Relaxed structures: amorphous Hf37Al33Si30 oxide

A learned potential made each cell by melting and quenching, and DFT then relaxed it at 0 K.

A cell of the glass, with its volume free (Al12Hf13O66Si11), relaxed in r2SCAN+rVV10:
102
Lattice="10.8533 0 0 0 10.8533 0 0 0 10.8533" pbc="T T T"
O 9.361 3.513 0.236
O 1.653 2.413 0.261
O 2.631 6.995 0.252
O 6.363 8.564 0.344
Al 5.533 4.333 0.457
Si 3.124 10.046 0.548
O 1.556 9.976 0.561
O 3.684 0.681 0.853
O 4.246 3.146 0.951
O 4.983 5.968 0.973
O 10.522 6.074 0.954
Al 10.792 9.879 1.094
O 6.486 1.443 1.323
O 10.294 0.733 1.42
O 8.327 7.141 1.486
O 3.878 9.041 1.612
Si 7.244 8.314 1.658
Hf 8.725 5.036 1.758
O 6.747 4.663 1.907
Al 4.98 1.043 2
Hf 2.413 3.029 2.075
O 1.735 4.764 2.054
O 7.913 9.691 2.235
O 10.648 8.794 2.446
Al 0.566 5.932 2.458
O 6.149 7.853 2.797
Hf 5.324 5.867 3.045
O 8.744 3.15 3.088
O 5.572 10.523 3.071
Hf 10.077 1.466 3.222
O 3.91 1.808 3.218
O 0.948 2.259 3.242
Al 4.698 8.848 3.203
O 4.055 4.333 3.437
O 9.891 5.469 3.368
O 3.803 7.193 3.425
Si 7.162 10.413 3.487
O 7.872 1.02 3.701
O 1.128 6.564 4.038
Si 0.101 9.164 3.97
Si 7.631 2.58 4.188
Si 4.457 2.974 4.204
O 1.675 9.226 4.182
O 6.059 2.852 4.262
Al 2.429 7.668 4.385
O 10.151 10.578 4.377
O 6.596 5.761 4.541
O 7.453 9.647 4.845
O 4.556 9.063 4.925
O 10.071 8.207 5.069
Hf 10.395 6.036 5.325
O 3.561 2.958 5.528
O 8.247 2.701 5.649
Al 8.971 9.556 5.635
O 8.543 5.598 6.077
Si 6.87 6.118 6.108
O 2.762 7.713 6.122
O 10.585 4.113 6.194
Si 4.367 8.135 6.195
O 4.931 6.594 6.282
Al 8.851 3.931 6.686
O 7.179 7.613 6.682
O 1.668 1.333 6.753
Si 3.145 1.975 6.765
O 4.383 0.963 6.933
O 0.744 6.253 6.961
O 6.401 4.922 7.195
O 9.234 10.189 7.175
O 4.871 8.887 7.525
Al 1.653 7.69 7.574
O 1.512 9.373 7.741
Hf 1.095 4.157 7.768
O 3.014 3.271 7.898
Al 1.345 0.168 8.122
Hf 4.745 5.508 8.111
Al 6.704 8.259 8.255
O 8.713 3.833 8.393
O 2.899 6.684 8.541
Hf 4.724 10.675 8.527
O 0.192 2.8 8.717
O 6.721 10.048 8.733
O 2.811 0.777 9.044
O 8.356 8.099 9.006
O 5.617 6.994 9.123
Hf 8.834 10.184 9.066
O 10.803 0.282 9.259
O 0.522 7.274 9.407
O 5.303 1.459 9.629
O 1.493 4.851 9.615
O 4.567 4.328 9.687
Si 8.329 4.097 9.891
Si 1.844 6.402 9.867
O 8.439 1.157 9.973
Hf 3.483 2.472 9.987
O 3.855 9.463 10.028
O 6.883 3.475 10.342
Hf 10.576 1.913 10.395
O 8.294 5.626 10.371
Hf 9.563 7.273 10.421
Al 6.841 1.671 10.527
Hf 4.592 7.634 10.824
O 9.667 9.248 10.79

A cell of the glass, with its volume free (Al12Hf13O64Si10), relaxed in r2SCAN+rVV10:
99
Lattice="10.7836 0 0 0 10.7836 0 0 0 10.7836" pbc="T T T"
O 0.699 0.762 0.014
O 1.756 9.129 0.009
Hf 8.785 3.083 0.41
O 5.733 0.862 0.561
Si 1.158 6.228 0.716
Si 1.735 10.545 0.752
O 6.634 3.515 0.86
O 2.741 6.089 0.897
Hf 7.718 7.829 0.892
O 9.984 9.606 0.932
O 3.101 0.655 1.018
O 8.341 1.068 0.999
Si 3.794 4.892 1.049
O 0.392 4.872 1.139
O 3.057 3.453 1.319
Si 6.919 0.4 1.472
O 0.506 7.481 1.517
O 7.037 9.581 1.505
Al 10.009 0.509 1.632
O 10.45 2.269 1.81
O 7.126 6.328 2.091
Al 6.737 4.588 2.303
O 4.764 5.183 2.321
O 1.124 10.654 2.304
O 8.606 4.045 2.352
Hf 2.523 2.021 2.533
Hf 10.525 4.054 2.77
O 8.89 7.83 2.835
Hf 10.579 8.829 2.891
O 6.738 0.816 3.116
O 9.38 10.537 3.244
O 4.124 1.881 3.461
O 2.294 5.741 3.495
Al 7.522 7.09 3.737
Al 4.056 6.051 3.809
O 1.322 3.094 3.924
O 6.393 3.805 3.901
Al 5.767 2.155 3.988
Al 7.778 10.294 3.974
O 10.536 5.525 4.186
O 6.922 8.744 4.231
O 5.882 6.445 4.285
O 3.757 7.752 4.345
O 0.779 7.902 4.319
Si 1.208 6.365 4.481
O 8.071 6.107 5.131
O 4.171 5.08 5.33
Hf 5.27 8.243 5.373
O 1.029 1.191 5.54
O 7.844 0.043 5.591
Si 1.155 2.797 5.565
O 5.686 2.025 5.72
Hf 6.257 5.029 5.746
O 5.039 10.137 5.922
O 1.352 5.862 6.034
O 10.51 3.408 6.084
Hf 9.667 5.396 6.125
O 10.419 9.503 6.345
O 7.976 3.987 6.41
O 2.366 3.375 6.524
Si 5.314 0.757 6.612
Al 2.976 5.136 6.644
Al 0.116 0.327 6.702
O 5.704 6.913 6.876
Si 7.968 0.031 7.165
O 3.767 1.144 7.237
O 9.401 7.159 7.336
O 9.328 1.022 7.375
O 2.568 9.338 7.371
Si 9.814 8.708 7.606
O 6.529 0.587 7.73
O 4.473 4.315 7.766
Hf 8.991 3.016 7.894
O 3.079 6.415 7.917
O 8.36 9.446 7.945
Si 2.745 0.015 7.971
O 1.221 0.701 8.09
Al 3.463 2.879 8.083
O 9.705 4.868 8.104
O 6.761 5.121 8.515
Hf 5.042 6.43 8.788
O 0.093 8.871 8.823
Hf 2.355 8 8.921
Hf 8.442 6.185 9.129
O 2.192 2.919 9.231
O 7.68 2.6 9.337
O 4.657 2.253 9.382
O 3.393 10.673 9.418
Al 0.887 1.898 9.499
O 10.135 2.676 9.611
O 4.147 7.972 9.62
Hf 6.017 3.631 9.718
O 0.96 6.793 9.979
O 6.741 7.182 10.01
O 4.665 5.033 10.446
O 9.226 7.547 10.417
Al 4.286 0.923 10.47
O 8.625 4.923 10.554
Al 10.775 8.422 10.606

A cell of the glass, with its volume free (Al12Hf13O66Si11), relaxed in r2SCAN+rVV10:
102
Lattice="10.9337 0 0 0 10.9337 0 0 0 10.9337" pbc="T T T"
Al 0.706 2.529 0.022
O 3.829 5.203 0.051
O 5.156 2.765 0.247
O 10.866 8.667 0.388
O 5.656 10.903 0.399
O 7.769 1.662 0.478
Si 7.214 0.118 0.551
Hf 4.042 1.001 0.898
O 1.411 3.712 1.078
Si 1.285 5.271 1.258
O 10.737 1.82 1.41
O 6.537 5.101 1.36
Al 3.108 8.5 1.464
O 8.469 3.618 1.695
O 8.927 8.297 1.756
Hf 4.559 5.28 1.903
O 4.478 7.428 1.859
O 3.564 10.139 1.884
Al 10.686 7.935 2.039
O 0.098 6.081 2.117
O 7.76 10.792 2.108
Hf 8.789 1.701 2.301
O 1.655 8.005 2.345
O 2.467 5.521 2.442
O 2.158 1.14 2.666
O 4.731 1.355 2.717
Si 0.679 1.666 2.831
Al 7.182 4.152 2.842
Al 8.022 9.191 2.892
O 5.375 3.752 3.074
O 10.45 0.65 3.458
Al 1.325 6.54 3.479
Al 5.046 7.811 3.463
O 7.546 2.359 3.673
O 6.563 8.603 3.693
Hf 3.591 0.051 3.829
O 0.558 2.971 3.774
O 4.891 6.139 3.938
O 10.558 8.145 3.855
O 7.282 5.031 4.333
O 3.875 8.84 4.264
Hf 5.667 2.179 4.499
O 8.488 9.962 4.465
O 5.586 0.033 4.664
O 0.188 5.307 4.677
O 1.781 10.032 4.727
Hf 10.531 9.989 4.797
Si 5.847 5.313 5
O 1.823 7.226 5.043
Al 6.804 9.814 5.093
O 3.685 1.711 5.185
Si 0.655 3.797 5.171
Si 2.564 8.655 5.273
O 5.068 4.026 5.626
O 2.147 4.117 5.704
O 8.654 7.018 5.722
Hf 10.583 6.839 5.944
O 6.049 6.39 6.187
O 10.902 2.891 6.335
O 10.317 0.274 6.409
O 6.382 1.99 6.419
O 10.918 8.779 6.4
O 6.911 8.86 6.548
Hf 3.488 3.112 6.609
Si 7.335 7.264 6.583
O 3.103 8.798 6.739
Si 10.302 1.684 7.288
O 10.627 5.714 7.506
O 8.806 2.224 7.565
Si 7.282 1.692 7.724
O 2.438 1.946 7.81
O 7.264 0.139 8.078
O 7.571 7.121 8.153
Hf 0.09 9.815 8.154
O 0.064 0.987 8.601
O 4.179 3.879 8.614
O 3.828 6.527 8.645
O 1.096 8.068 8.715
Hf 3.363 8.485 8.682
Hf 7.114 9.215 8.808
O 2.123 10.343 8.789
O 9.409 9.096 8.912
O 5.158 9.159 8.903
O 6.639 2.531 9.011
Si 2.492 0.948 9.073
Hf 10.369 5.246 9.386
O 4.106 1.003 9.488
Al 4.954 2.508 9.451
Si 4.453 5.327 9.482
O 10.904 3.423 9.718
O 8.421 4.644 9.732
O 6.074 5.304 9.72
Al 7.612 6.342 9.755
O 9.417 6.767 10.266
Al 1.109 7.764 10.406
O 7.264 7.925 10.459
O 2.044 1.422 10.616
O 8.122 10.15 10.57
O 1.079 5.983 10.701
O 2.752 8.324 10.715
Al 9.044 8.485 10.771
Hf 7.17 3.652 10.902

A cell of the glass, with its volume free (Al12Hf14O66Si10), relaxed in r2SCAN+rVV10:
102
Lattice="10.8379 0 0 0 10.8379 0 0 0 10.8379" pbc="T T T"
Si 8.034 2.874 0.117
O 2.158 6.476 0.141
O 9.649 2.773 0.318
O 0.147 0.398 0.443
Si 7.934 8.401 0.368
Al 4.775 8.647 0.454
O 5.473 0.783 0.559
O 5.469 5.478 1.089
Al 2.402 3.049 1.166
O 3.26 8.974 1.242
O 4.237 3.155 1.296
O 2.84 1.216 1.378
Si 4.437 1.54 1.501
O 7.183 2.779 1.521
Hf 1.719 10.28 1.462
O 0.563 8.652 1.685
O 8.57 0.09 1.897
Hf 1.231 6.823 1.889
O 7.914 8.249 1.995
O 5.251 8.21 2.201
O 1.622 4.005 2.349
Hf 5.846 4.231 2.58
Hf 7.228 1.166 2.832
O 7.468 5.327 2.876
O 0.624 0.426 3.031
O 4.979 1.329 3.035
Si 6.65 8.565 2.985
O 10.728 5.911 3.133
Al 3.647 8.43 3.105
Al 9.764 10.826 3.15
O 2.609 7.061 3.214
O 2.815 10.053 3.387
O 6.416 10.136 3.42
Al 0.692 4.362 3.735
O 4.417 4.604 3.839
Hf 8.942 5.587 4.026
O 8.872 1.199 4.091
O 6.928 2.84 4.124
O 9.914 3.769 4.259
O 6.656 7.675 4.269
O 10.171 9.689 4.482
Hf 4.665 10.827 4.643
Hf 1.332 10.437 4.772
O 4.203 8.847 4.946
O 1.571 4.611 5.238
O 8.842 7.129 5.254
Hf 8.473 2.65 5.411
O 2.998 0.909 5.498
Hf 3.699 4.969 5.592
O 8.201 4.803 5.873
O 5.125 6.381 5.919
O 5.949 0.301 5.98
O 1.196 8.868 5.985
Hf 9.958 8.521 6.121
Hf 6.924 7.298 6.18
O 0.74 0.879 6.319
Al 4.122 7.852 6.493
O 4.614 3.541 6.593
O 2.823 6.619 6.608
O 7.989 9.04 6.578
O 8.48 1.012 6.721
O 0.078 6.684 6.728
Si 2.21 1.496 6.86
O 10.05 2.943 6.863
Al 7.273 10.605 6.982
Hf 0.508 4.529 7.065
O 1.96 3.017 7.237
Al 1.549 7.619 7.281
Al 10.114 1.127 7.375
O 5.602 8.402 7.35
Si 7.979 4.775 7.502
O 7.087 3.409 7.574
O 10.193 9.972 7.704
O 2.995 8.783 7.795
O 7.143 6.096 7.938
Si 5.43 3.251 7.958
O 2.737 0.574 8.077
O 9.364 4.959 8.375
O 5.182 1.814 8.589
O 6.786 10.401 8.65
O 1.306 5.271 8.719
Si 3.019 10.026 8.859
O 0.769 7.825 9.005
Al 5.808 8.954 9.005
O 10.559 1.206 9.081
O 5.109 4.401 9.05
Hf 10.716 9.842 9.603
Al 6.112 0.86 9.702
O 4.439 9.951 9.658
Si 1.03 6.389 9.835
O 7.58 1.759 9.948
O 5.029 7.496 9.898
Al 9.033 5.625 10.028
O 1.89 9.971 10.031
Hf 5.989 5.75 10.13
O 7.786 4.426 10.44
O 7.849 6.91 10.474
O 9.198 9.073 10.519
Si 0.035 1.874 10.559
O 1.357 2.762 10.647
O 10.527 6.085 10.754
O 6.523 9.13 10.824
